Relaxed structures from a DFT study of one He atom in organosilicate glass (SiCOH) with two methyl groups to three Si (modelled as Si27C18O45H54)

They can include metastable forms, forms that only their symmetry keeps from distorting, and reference structures, such as a clean host or a free molecule. Many lattices were held, and may come from another functional. Learned potentials proposed many of the starting structures, and made any amorphous part.

A cell of the film with one added He (18 C, 54 H, 1 He, 45 O and 27 Si atoms), relaxed in r2SCAN+rVV10:
145
Lattice="12.579 0.0609 0.2249 0.062 11.8359 0.0011 0.2299 -0.0009 12.4264" pbc="T T T"
O 0.961 9.62 0.168
H 7.405 8.239 0.288
O 8.184 11.245 0.292
O 12.035 0.075 0.381
H 2.938 4.285 0.42
C 6.536 8.9 0.384
Si 2.521 9.214 0.355
Si 4.365 11.772 0.486
H 9.05 5.941 0.688
O 3.358 10.545 0.747
O 3.66 1.311 1.048
Si 2.2 2.019 1.003
H 5.787 8.39 0.998
H 6.03 6.138 1.149
C 10.835 9.456 1.099
Si 12.341 10.491 1.12
C 2.369 3.827 1.234
Si 7.028 10.494 1.163
H 11.623 2.972 1.254
H 1.385 4.304 1.283
H 5.564 4.439 1.339
H 10.681 6.237 1.311
O 5.755 11.51 1.262
H 9.963 10.024 1.424
H 9.923 4.654 1.532
C 9.733 5.731 1.518
H 2.252 7.019 1.452
H 4.401 5.722 1.697
C 2.683 7.99 1.721
C 5.453 5.442 1.766
H 10.953 8.585 1.75
H 3.724 7.833 2.019
O 1.239 1.415 2.153
H 2.89 4.026 2.174
O 0.223 10.813 2.425
H 9.037 1.893 2.488
H 2.148 8.363 2.602
O 7.619 10.257 2.658
O 8.523 7.8 3.042
Si 0.449 0.407 3.125
Si 9.002 6.251 3.121
O 7.711 5.306 3.458
Si 6.08 5.432 3.491
C 8.857 1.721 3.556
H 8.453 0.709 3.655
O 11.638 1.184 3.755
Si 8.212 9.231 3.768
H 10.522 10.084 3.813
H 8.093 2.436 3.88
H 2.857 5.409 3.89
He 4.285 10.378 3.959
H 1.1 5.373 4.16
O 5.463 4.168 4.303
O 10.084 6.076 4.338
O 5.686 6.794 4.313
O 1.368 0.139 4.431
Si 10.42 1.967 4.483
C 9.738 9.885 4.549
O 10.8 3.557 4.552
C 2.075 5.418 4.654
O 7.057 8.974 4.902
H 9.559 10.801 5.118
H 5.024 1.294 5.15
O 1.973 2.589 5.177
H 2.147 6.378 5.176
H 10.119 9.127 5.243
Si 10.352 4.875 5.392
Si 6.396 7.63 5.513
H 6.705 1.659 5.576
Si 1.607 1.104 5.705
Si 5.321 3.628 5.844
C 5.661 1.829 5.861
Si 2.293 4.045 5.858
O 10.322 1.446 6.033
O 9.01 4.548 6.245
O 7.57 6.735 6.187
O 3.828 4.003 6.407
O 11.552 5.301 6.402
H 7.383 11.057 6.43
O 2.791 0.541 6.641
O 0.261 1.106 6.582
O 5.306 7.976 6.645
H 5.512 1.39 6.85
O 6.4 4.42 6.776
H 12.642 7.933 6.933
H 11.617 9.373 6.896
Si 7.749 5.303 6.955
O 1.25 4.223 7.109
O 4.082 10.179 7.242
H 8.42 0.275 7.34
Si 11.361 1.578 7.271
H 8.771 10.368 7.286
C 7.991 11.135 7.337
C 12.058 8.618 7.557
Si 12.245 4.511 7.665
Si 2.932 11.195 7.742
O 11.438 3.097 7.819
O 1.52 10.43 7.81
Si 4.867 8.916 7.876
H 11.24 8.049 8.008
O 10.857 0.557 8.414
Si 0.5 9.431 8.584
C 8.065 5.589 8.743
O 6.146 9.459 8.71
H 4.159 2.884 8.822
Si 6.946 10.884 8.815
O 5.824 0.285 8.94
H 8.868 6.32 8.878
O 3.905 8.077 8.853
H 7.168 5.989 9.229
O 3.294 11.784 9.204
H 8.351 4.665 9.256
C 12.079 5.408 9.255
H 12.588 6.374 9.26
H 2.492 5.459 9.454
H 11.026 5.561 9.508
O 1.353 8.407 9.516
Si 4.534 0.696 9.849
C 4.292 2.516 9.846
O 12.101 10.392 9.752
Si 11.43 11.855 9.857
H 12.526 4.791 10.043
Si 2.797 7.838 10.018
H 7.947 2.085 10.064
O 7.813 10.822 10.189
H 5.142 3.046 10.286
O 12.438 1.106 10.423
H 3.387 2.773 10.407
C 2.703 6.034 10.361
H 3.665 5.689 10.756
O 10.176 11.758 10.856
C 7.93 1.721 11.097
H 1.93 5.804 11.102
Si 8.598 11.817 11.21
O 4.809 0.088 11.328
O 3.273 8.642 11.351
H 6.905 1.798 11.469
H 8.551 2.39 11.703
H 6.345 9.054 11.81
Si 12.703 1.409 12.002
O 1.714 1.658 11.996
H 11.91 3.756 12.09
H 10.622 2.603 12.464
H 10.875 9.104 12.505
C 11.685 2.819 12.608

A cell of the film with one added He (18 C, 54 H, 1 He, 45 O and 27 Si atoms), relaxed in r2SCAN+rVV10:
145
Lattice="12.579 0.0609 0.2249 0.062 11.8359 0.0011 0.2299 -0.0009 12.4264" pbc="T T T"
O 0.958 9.625 0.171
H 7.386 8.231 0.297
O 8.177 11.235 0.296
O 12.024 0.074 0.391
H 2.931 4.277 0.421
C 6.521 8.895 0.395
Si 2.515 9.211 0.358
Si 4.361 11.766 0.495
H 9.041 5.935 0.691
O 3.358 10.536 0.759
Si 2.195 2.013 1.009
H 5.773 8.389 1.015
O 3.655 1.304 1.055
C 10.834 9.448 1.104
Si 12.335 10.49 1.127
C 2.363 3.821 1.236
H 6.026 6.132 1.151
Si 7.021 10.489 1.171
H 11.617 2.971 1.26
H 1.378 4.298 1.285
H 5.56 4.432 1.343
H 10.673 6.231 1.311
O 5.751 11.508 1.272
H 2.249 7.005 1.435
H 9.959 10.012 1.43
H 9.916 4.648 1.535
C 9.726 5.725 1.52
H 4.397 5.716 1.698
C 2.671 7.976 1.716
C 5.449 5.436 1.768
H 10.956 8.577 1.754
H 3.709 7.825 2.023
O 1.236 1.41 2.161
H 2.883 4.023 2.176
O 0.217 10.809 2.433
H 9.028 1.884 2.495
H 2.125 8.339 2.594
O 7.615 10.253 2.665
O 8.516 7.794 3.044
Si 0.443 0.402 3.132
Si 8.996 6.246 3.123
O 7.706 5.301 3.462
Si 6.075 5.427 3.494
C 8.85 1.713 3.564
H 8.45 0.7 3.665
O 11.633 1.181 3.76
Si 8.207 9.225 3.773
H 10.519 10.072 3.818
H 8.086 2.426 3.889
H 2.848 5.404 3.89
He 4.158 10.058 3.999
H 1.092 5.367 4.163
O 5.458 4.163 4.305
O 10.078 6.072 4.34
O 5.68 6.789 4.315
O 1.36 0.135 4.44
Si 10.414 1.963 4.488
O 10.793 3.554 4.556
C 9.735 9.874 4.554
C 2.068 5.413 4.656
O 7.051 8.969 4.906
H 9.558 10.79 5.124
H 5.016 1.286 5.157
O 1.965 2.586 5.183
H 2.14 6.375 5.176
H 10.113 9.114 5.248
Si 10.348 4.872 5.395
Si 6.389 7.625 5.516
H 6.697 1.653 5.579
Si 1.6 1.101 5.713
Si 5.315 3.623 5.846
C 5.653 1.824 5.865
Si 2.287 4.043 5.862
O 10.319 1.443 6.039
O 7.563 6.731 6.191
O 9.007 4.546 6.25
O 3.823 4 6.41
O 11.549 5.298 6.403
H 7.377 11.055 6.434
O 2.787 0.54 6.647
O 0.257 1.103 6.593
O 5.298 7.973 6.645
O 6.396 4.414 6.777
H 5.506 1.387 6.855
H 12.641 7.932 6.933
H 11.618 9.372 6.893
Si 7.743 5.298 6.959
O 1.246 4.223 7.114
O 4.081 10.18 7.247
H 8.413 0.274 7.344
Si 11.356 1.576 7.278
H 8.768 10.368 7.288
C 7.986 11.133 7.34
C 12.057 8.617 7.555
Si 12.241 4.51 7.668
Si 2.929 11.194 7.747
O 11.433 3.096 7.822
O 1.519 10.427 7.814
Si 4.862 8.913 7.878
H 11.237 8.048 8.004
O 10.849 0.559 8.422
Si 0.496 9.428 8.585
C 8.055 5.583 8.748
O 6.144 9.451 8.711
H 4.158 2.878 8.833
Si 6.942 10.877 8.819
O 5.82 0.277 8.948
H 8.857 6.315 8.887
O 3.898 8.076 8.855
H 7.156 5.98 9.231
O 3.29 11.782 9.211
H 8.34 4.658 9.26
C 12.073 5.408 9.258
H 12.583 6.374 9.263
H 2.485 5.457 9.463
H 11.02 5.563 9.509
O 1.346 8.403 9.519
O 12.096 10.389 9.752
Si 4.531 0.69 9.857
C 4.292 2.51 9.857
Si 11.424 11.851 9.863
H 12.517 4.791 10.046
Si 2.792 7.837 10.02
H 7.94 2.074 10.067
O 7.811 10.812 10.192
H 5.145 3.038 10.295
O 12.432 1.101 10.431
H 3.39 2.769 10.419
C 2.698 6.034 10.369
H 3.661 5.69 10.762
O 10.171 11.75 10.863
C 7.926 1.712 11.101
H 1.927 5.807 11.111
Si 8.593 11.807 11.214
O 4.804 0.079 11.337
O 3.268 8.646 11.351
H 6.901 1.79 11.476
H 8.548 2.381 11.705
H 6.325 9.047 11.824
Si 12.696 1.405 12.009
O 1.708 1.65 12.003
H 11.914 3.756 12.097
H 10.619 2.609 12.465
H 10.874 9.097 12.51
C 11.683 2.819 12.613

A cell of the film with one added He (18 C, 54 H, 1 He, 45 O and 27 Si atoms), relaxed in r2SCAN+rVV10:
145
Lattice="12.579 0.0609 0.2249 0.062 11.8359 0.0011 0.2299 -0.0009 12.4264" pbc="T T T"
C 11.408 2.682 0.249
H 7.485 8.277 0.191
C 6.589 8.9 0.292
O 0.943 9.408 0.313
O 8.127 11.312 0.279
O 12.258 11.796 0.301
Si 2.548 9.185 0.398
H 2.894 4.326 0.462
Si 4.339 11.792 0.456
O 3.244 10.629 0.646
H 9.054 5.859 0.712
H 5.851 8.339 0.872
O 3.673 1.347 1.024
Si 2.203 2.038 1
C 10.783 9.495 1.086
Si 12.358 10.421 1.142
Si 7.005 10.487 1.129
H 6.061 6.133 1.155
H 11.626 2.857 1.308
C 2.348 3.842 1.277
H 5.583 4.436 1.337
H 10.672 6.217 1.339
O 5.686 11.438 1.268
H 1.358 4.304 1.353
H 9.944 10.126 1.388
H 9.958 4.619 1.595
C 9.737 5.689 1.551
H 4.419 5.726 1.669
H 2.485 7.078 1.67
H 10.818 8.616 1.736
C 5.467 5.441 1.76
C 2.917 8.075 1.818
H 3.985 7.963 2.018
O 1.251 1.382 2.131
H 2.884 4.03 2.211
O 0.187 10.812 2.443
H 9.021 1.903 2.495
O 7.598 10.231 2.62
H 2.462 8.501 2.72
O 8.493 7.776 3.026
Si 0.44 0.408 3.121
Si 8.984 6.232 3.137
O 7.694 5.288 3.483
Si 6.063 5.425 3.497
C 8.851 1.716 3.562
H 8.462 0.698 3.653
O 11.643 1.218 3.744
Si 8.187 9.214 3.741
H 10.498 10.069 3.788
H 8.081 2.417 3.898
H 2.829 5.423 3.908
He 12.564 8.068 3.967
H 1.07 5.368 4.167
O 5.428 4.161 4.294
O 5.664 6.783 4.323
O 1.349 0.142 4.435
O 10.057 6.084 4.365
Si 10.414 1.973 4.486
C 9.712 9.872 4.522
O 10.774 3.567 4.572
C 2.042 5.421 4.667
O 7.033 8.968 4.879
H 9.53 10.789 5.087
H 4.996 1.289 5.151
O 1.929 2.594 5.187
H 2.099 6.382 5.192
H 10.091 9.117 5.221
Si 10.33 4.883 5.417
Si 6.376 7.632 5.513
H 6.68 1.661 5.556
Si 1.584 1.103 5.713
Si 5.294 3.625 5.837
C 5.639 1.828 5.853
Si 2.264 4.047 5.868
O 10.321 1.434 6.03
O 7.55 6.742 6.193
O 8.992 4.556 6.277
O 3.803 3.997 6.406
O 11.534 5.307 6.422
H 7.373 11.045 6.402
O 2.781 0.552 6.64
O 0.247 1.085 6.605
O 5.293 7.99 6.649
H 5.504 1.389 6.844
O 6.374 4.424 6.761
H 11.664 9.351 6.878
Si 7.718 5.309 6.963
H 12.69 7.915 6.963
O 1.232 4.23 7.128
O 4.089 10.202 7.246
H 8.417 0.278 7.286
Si 11.346 1.57 7.28
H 8.774 10.372 7.251
C 7.991 11.136 7.301
C 12.094 8.609 7.561
Si 12.226 4.51 7.682
O 11.423 3.092 7.817
O 1.533 10.444 7.838
Si 2.939 11.216 7.75
Si 4.869 8.937 7.882
H 11.267 8.046 8.006
O 10.828 0.565 8.43
Si 0.509 9.439 8.598
O 6.157 9.476 8.705
H 4.163 2.91 8.803
C 7.999 5.592 8.758
Si 6.963 10.9 8.792
O 5.846 0.305 8.918
H 8.794 6.328 8.915
O 3.908 8.115 8.876
H 7.089 5.983 9.226
O 3.316 11.817 9.204
H 8.278 4.667 9.272
C 12.049 5.394 9.278
H 12.562 6.357 9.297
H 2.48 5.475 9.388
H 10.993 5.553 9.518
O 1.357 8.427 9.547
O 12.089 10.396 9.748
Si 4.564 0.728 9.832
C 4.325 2.548 9.824
Si 11.426 11.862 9.866
H 7.96 2.087 9.986
Si 2.799 7.835 10.03
H 12.481 4.769 10.068
H 5.187 3.08 10.237
O 7.844 10.85 10.158
C 2.703 6.02 10.311
O 12.446 1.115 10.41
H 3.436 2.809 10.408
H 3.667 5.659 10.685
O 10.191 11.771 10.893
C 7.958 1.762 11.032
H 1.936 5.769 11.052
Si 8.599 11.852 11.193
O 4.856 0.128 11.314
H 6.94 1.868 11.419
O 3.272 8.586 11.395
H 8.6 2.443 11.6
H 6.411 9.07 11.716
Si 12.736 1.366 11.995
O 1.724 1.718 11.979
H 11.752 3.63 12.141
H 10.827 9.16 12.486
H 10.591 2.374 12.597

A cell of the film with one added He (18 C, 54 H, 1 He, 45 O and 27 Si atoms), relaxed in r2SCAN+rVV10:
145
Lattice="12.579 0.0609 0.2249 0.062 11.8359 0.0011 0.2299 -0.0009 12.4264" pbc="T T T"
O 0.963 9.623 0.168
H 7.405 8.238 0.293
O 8.187 11.244 0.293
O 12.032 0.074 0.384
H 2.937 4.284 0.416
C 6.537 8.901 0.383
Si 2.523 9.216 0.355
Si 4.368 11.773 0.485
H 9.04 5.941 0.684
O 3.362 10.546 0.746
O 3.663 1.312 1.047
Si 2.202 2.018 1.003
H 5.784 8.394 0.996
H 6.029 6.143 1.146
C 10.841 9.452 1.111
Si 12.344 10.492 1.124
C 2.37 3.827 1.231
Si 7.03 10.495 1.163
H 11.624 2.972 1.259
H 1.385 4.304 1.28
H 5.563 4.443 1.335
H 10.672 6.241 1.303
O 5.757 11.511 1.262
H 9.966 10.02 1.431
H 9.92 4.656 1.525
C 9.727 5.732 1.512
H 2.255 7.022 1.456
H 4.4 5.726 1.691
C 2.686 7.993 1.722
C 5.452 5.446 1.762
H 10.963 8.587 1.77
H 3.727 7.837 2.021
O 1.244 1.417 2.157
H 2.891 4.027 2.17
O 0.23 10.814 2.428
H 9.038 1.891 2.487
H 2.151 8.367 2.603
O 7.619 10.257 2.659
O 8.521 7.799 3.041
Si 0.453 0.408 3.128
Si 8.999 6.25 3.118
O 7.707 5.306 3.456
Si 6.077 5.433 3.488
C 8.859 1.719 3.556
H 8.456 0.707 3.655
O 11.64 1.183 3.755
Si 8.211 9.23 3.769
H 10.521 10.083 3.816
H 8.095 2.433 3.88
H 2.849 5.41 3.885
H 1.092 5.372 4.157
O 5.457 4.168 4.296
O 10.083 6.074 4.333
O 5.683 6.794 4.314
O 1.369 0.14 4.435
Si 10.421 1.966 4.482
O 10.802 3.556 4.551
C 2.068 5.418 4.65
C 9.737 9.883 4.551
O 7.055 8.973 4.901
H 5.016 1.293 5.143
H 9.557 10.798 5.121
O 1.968 2.591 5.178
H 2.14 6.38 5.171
H 10.118 9.124 5.245
Si 10.351 4.874 5.388
Si 6.394 7.629 5.514
H 6.697 1.658 5.568
Si 1.605 1.106 5.709
Si 5.315 3.628 5.837
C 5.653 1.829 5.853
Si 2.288 4.048 5.856
O 10.323 1.446 6.032
O 9.007 4.545 6.238
O 7.567 6.734 6.188
O 3.824 4.007 6.403
O 11.548 5.303 6.401
H 7.384 11.06 6.43
O 2.79 0.546 6.645
O 0.26 1.106 6.586
O 5.305 7.978 6.645
H 5.505 1.39 6.842
O 6.397 4.418 6.767
H 12.646 7.937 6.932
H 11.619 9.374 6.894
Si 7.746 5.298 6.95
O 1.246 4.227 7.108
O 4.081 10.182 7.241
H 8.421 0.279 7.339
Si 11.36 1.579 7.272
H 8.771 10.372 7.29
C 7.991 11.139 7.338
C 12.06 8.619 7.555
Si 12.242 4.513 7.665
Si 2.931 11.198 7.743
O 11.435 3.099 7.818
O 1.52 10.432 7.81
Si 4.866 8.919 7.876
H 11.242 8.048 8.003
O 10.855 0.56 8.415
Si 0.5 9.432 8.584
C 8.065 5.573 8.739
O 6.144 9.464 8.71
H 4.154 2.887 8.824
Si 6.943 10.89 8.815
O 5.82 0.29 8.935
H 8.878 6.292 8.876
O 3.904 8.081 8.853
H 8.338 4.643 9.247
H 7.174 5.984 9.227
O 3.292 11.785 9.207
C 12.076 5.408 9.256
H 12.585 6.374 9.262
H 2.489 5.461 9.454
H 11.023 5.561 9.51
O 1.352 8.409 9.517
Si 4.532 0.699 9.848
C 4.287 2.518 9.848
O 12.101 10.393 9.751
Si 11.428 11.856 9.858
H 12.523 4.79 10.043
Si 2.797 7.84 10.017
H 7.948 2.091 10.072
O 7.805 10.833 10.191
H 5.138 3.048 10.287
He 9.601 8.39 10.334
O 12.435 1.107 10.427
H 3.384 2.776 10.409
C 2.702 6.036 10.361
H 3.664 5.69 10.755
O 10.173 11.755 10.855
C 7.933 1.726 11.105
H 1.929 5.807 11.102
Si 8.597 11.82 11.212
O 4.812 0.09 11.327
O 3.274 8.643 11.351
H 6.907 1.803 11.478
H 8.554 2.394 11.711
H 6.351 9.053 11.808
Si 12.701 1.407 12.006
O 1.713 1.654 11.998
H 11.912 3.756 12.095
H 10.622 2.605 12.47
H 10.883 9.091 12.521
C 11.686 2.819 12.613

A cell of the film with one added He (18 C, 54 H, 1 He, 45 O and 27 Si atoms), relaxed in r2SCAN+rVV10:
145
Lattice="12.579 0.0609 0.2249 0.062 11.8359 0.0011 0.2299 -0.0009 12.4264" pbc="T T T"
O 0.979 9.684 0.141
H 7.389 8.239 0.301
Si 2.521 9.219 0.347
O 8.203 11.239 0.297
O 11.999 0.1 0.412
H 2.951 4.264 0.397
C 6.531 8.913 0.401
Si 4.383 11.766 0.496
H 8.999 5.933 0.675
O 3.404 10.516 0.754
Si 2.205 2.006 1.008
H 5.775 8.414 1.016
O 3.661 1.293 1.064
C 10.865 9.44 1.107
Si 12.347 10.51 1.125
H 11.622 3 1.216
C 2.379 3.817 1.214
H 6.022 6.164 1.17
Si 7.043 10.503 1.174
H 1.396 4.298 1.255
H 5.565 4.46 1.332
H 10.638 6.239 1.271
O 5.778 11.529 1.271
H 2.193 7.024 1.436
H 9.982 9.987 1.44
H 9.892 4.653 1.51
C 9.696 5.729 1.495
H 4.391 5.732 1.697
C 2.634 7.988 1.712
C 5.444 5.457 1.772
H 11.007 8.57 1.755
H 3.668 7.816 2.025
O 1.243 1.426 2.169
H 2.898 4.026 2.154
O 0.241 10.815 2.43
H 9.027 1.862 2.494
H 2.093 8.369 2.586
O 7.639 10.27 2.667
O 8.511 7.801 3.038
Si 0.454 0.409 3.134
Si 8.988 6.251 3.108
O 7.698 5.309 3.46
Si 6.068 5.436 3.497
C 8.852 1.705 3.565
H 8.45 0.694 3.68
O 11.635 1.174 3.756
Si 8.213 9.23 3.773
H 10.534 10.05 3.832
H 8.089 2.422 3.883
H 2.856 5.401 3.881
H 1.1 5.366 4.156
O 5.454 4.171 4.309
O 10.084 6.072 4.311
O 5.675 6.797 4.321
O 1.368 0.145 4.444
Si 10.419 1.961 4.481
O 10.799 3.553 4.535
C 2.076 5.417 4.647
C 9.744 9.86 4.564
O 7.045 8.982 4.895
H 9.576 10.776 5.136
H 5.033 1.301 5.178
O 1.984 2.594 5.189
H 2.149 6.383 5.16
H 10.111 9.093 5.257
Si 10.353 4.874 5.369
Si 6.394 7.636 5.513
H 6.711 1.677 5.603
Si 1.613 1.11 5.717
C 5.666 1.845 5.885
Si 5.32 3.642 5.855
Si 2.296 4.055 5.862
O 10.329 1.452 6.035
O 9.011 4.55 6.223
O 7.581 6.747 6.17
O 3.828 4.02 6.42
O 11.553 5.304 6.376
H 7.381 11.047 6.439
O 2.799 0.544 6.65
O 0.268 1.12 6.595
O 5.315 7.978 6.655
O 6.403 4.443 6.775
H 11.663 9.37 6.846
H 5.517 1.411 6.877
Si 7.76 5.315 6.94
H 12.683 7.929 6.911
O 1.246 4.239 7.108
H 8.43 0.252 7.349
Si 11.365 1.59 7.274
O 4.074 10.171 7.257
H 8.763 10.343 7.294
C 7.99 11.117 7.346
C 12.085 8.615 7.518
Si 12.239 4.527 7.652
O 11.436 3.112 7.815
O 1.514 10.448 7.818
Si 2.933 11.199 7.753
H 11.255 8.048 7.949
Si 4.864 8.909 7.888
O 10.858 0.573 8.418
Si 0.497 9.43 8.568
C 8.097 5.611 8.722
O 6.136 9.455 8.73
H 4.153 2.885 8.836
H 8.914 6.329 8.841
Si 6.945 10.877 8.826
O 5.829 0.283 8.947
O 3.903 8.057 8.856
H 8.369 4.688 9.244
C 12.057 5.44 9.23
H 7.212 6.034 9.206
H 12.576 6.4 9.237
O 3.3 11.786 9.215
H 2.427 5.463 9.441
H 11.001 5.607 9.463
O 1.349 8.413 9.507
O 12.072 10.372 9.727
Si 4.541 0.696 9.858
C 4.297 2.516 9.858
Si 11.429 11.846 9.851
H 12.481 4.825 10.031
Si 2.785 7.829 10.014
H 7.943 2.084 10.077
O 7.815 10.818 10.197
H 5.151 3.048 10.29
O 12.459 1.069 10.427
H 3.397 2.77 10.428
C 2.649 6.027 10.353
H 3.593 5.648 10.755
O 10.179 11.76 10.854
C 7.932 1.718 11.11
H 1.86 5.819 11.084
He 5.796 6.596 11.081
Si 8.603 11.814 11.215
O 4.82 0.089 11.337
O 3.266 8.629 11.348
H 6.908 1.793 11.487
H 8.555 2.385 11.714
H 6.339 9.074 11.83
Si 12.706 1.403 12.002
O 1.72 1.624 12.006
H 11.988 3.776 12.053
H 10.648 2.671 12.388
H 10.905 9.087 12.513
C 11.713 2.848 12.565

A cell of the film with one added He (18 C, 54 H, 1 He, 45 O and 27 Si atoms), relaxed in r2SCAN+rVV10:
145
Lattice="12.579 0.0609 0.2249 0.062 11.8359 0.0011 0.2299 -0.0009 12.4264" pbc="T T T"
O 0.974 9.653 0.151
H 7.401 8.243 0.297
Si 2.521 9.205 0.349
O 8.195 11.249 0.289
O 12.012 0.083 0.387
H 2.953 4.263 0.388
C 6.538 8.91 0.401
Si 4.373 11.76 0.492
H 9.031 5.953 0.682
O 3.394 10.511 0.751
Si 2.199 2.008 0.998
H 5.792 8.406 1.024
O 3.651 1.288 1.061
C 10.854 9.443 1.104
Si 12.346 10.5 1.118
H 11.605 2.971 1.223
C 2.376 3.818 1.203
H 1.393 4.3 1.236
H 6.019 6.144 1.166
Si 7.041 10.506 1.168
H 5.565 4.44 1.348
H 10.665 6.249 1.297
O 5.769 11.523 1.265
H 2.209 7.009 1.436
H 9.976 9.999 1.436
H 9.909 4.666 1.522
C 9.719 5.743 1.509
H 4.39 5.714 1.702
C 2.648 7.974 1.712
C 5.444 5.441 1.777
H 10.989 8.574 1.754
H 3.684 7.805 2.019
H 2.888 4.028 2.146
O 1.229 1.431 2.154
O 0.233 10.819 2.422
H 9.029 1.873 2.487
H 2.11 8.351 2.589
O 7.642 10.277 2.66
O 8.518 7.81 3.049
Si 0.448 0.413 3.125
Si 8.996 6.26 3.117
O 7.704 5.316 3.455
Si 6.074 5.443 3.5
C 8.849 1.714 3.557
H 8.443 0.705 3.668
O 11.632 1.18 3.752
Si 8.214 9.244 3.772
H 10.534 10.066 3.833
H 8.088 2.434 3.874
H 2.847 5.391 3.878
H 1.093 5.374 4.167
O 5.465 4.189 4.332
O 10.085 6.074 4.326
O 5.682 6.814 4.307
O 1.37 0.15 4.429
Si 10.414 1.963 4.48
O 10.794 3.553 4.548
C 9.742 9.88 4.565
C 2.074 5.417 4.651
O 7.042 9.001 4.892
H 9.573 10.799 5.131
H 5.062 1.323 5.205
O 1.993 2.593 5.188
H 2.161 6.383 5.16
H 10.107 9.117 5.263
Si 10.344 4.873 5.381
Si 6.397 7.65 5.504
H 6.734 1.714 5.64
Si 1.615 1.109 5.707
C 5.686 1.873 5.916
Si 5.323 3.666 5.879
Si 2.293 4.054 5.866
O 10.323 1.442 6.03
O 8.993 4.55 6.224
O 7.59 6.762 6.155
O 3.823 4.03 6.431
O 11.536 5.298 6.401
H 7.369 11.056 6.435
O 2.795 0.534 6.642
O 0.267 1.119 6.581
O 5.316 7.976 6.649
O 6.389 4.483 6.807
H 5.536 1.44 6.907
Si 7.76 5.34 6.945
H 12.669 7.915 6.924
H 11.648 9.356 6.858
O 1.237 4.228 7.106
H 8.422 0.256 7.347
Si 11.363 1.576 7.267
O 4.067 10.161 7.254
H 8.751 10.347 7.285
C 7.981 11.122 7.341
C 12.074 8.604 7.532
Si 12.232 4.511 7.663
Si 2.925 11.19 7.746
O 11.429 3.094 7.819
O 1.506 10.438 7.809
Si 4.862 8.903 7.885
H 11.246 8.039 7.97
O 10.862 0.549 8.404
Si 0.495 9.422 8.572
C 8.122 5.665 8.716
O 6.133 9.453 8.725
H 4.131 2.872 8.823
H 8.975 6.343 8.809
Si 6.937 10.877 8.822
O 5.817 0.279 8.945
O 3.906 8.047 8.854
H 7.264 6.149 9.191
O 3.288 11.775 9.21
H 8.349 4.745 9.264
C 12.066 5.403 9.255
H 12.564 6.375 9.261
H 2.434 5.454 9.437
H 11.013 5.545 9.516
O 1.354 8.405 9.504
O 12.082 10.369 9.739
C 4.278 2.508 9.847
Si 11.429 11.84 9.847
Si 4.527 0.689 9.853
H 12.522 4.789 10.038
Si 2.789 7.82 10.012
H 7.96 2.09 10.06
O 7.808 10.819 10.193
H 5.131 3.045 10.274
C 2.657 6.017 10.35
O 12.449 1.079 10.413
H 3.378 2.763 10.415
H 3.604 5.641 10.748
O 10.175 11.758 10.845
C 7.931 1.722 11.092
H 1.871 5.805 11.083
He 5.83 6.544 11.089
Si 8.599 11.817 11.205
O 4.806 0.085 11.333
O 3.267 8.62 11.347
H 6.901 1.797 11.453
H 8.544 2.387 11.709
H 6.337 9.063 11.832
Si 12.704 1.399 11.99
O 1.717 1.629 11.993
H 11.974 3.766 12.07
H 10.638 2.65 12.385
H 10.891 9.089 12.511
C 11.702 2.832 12.57
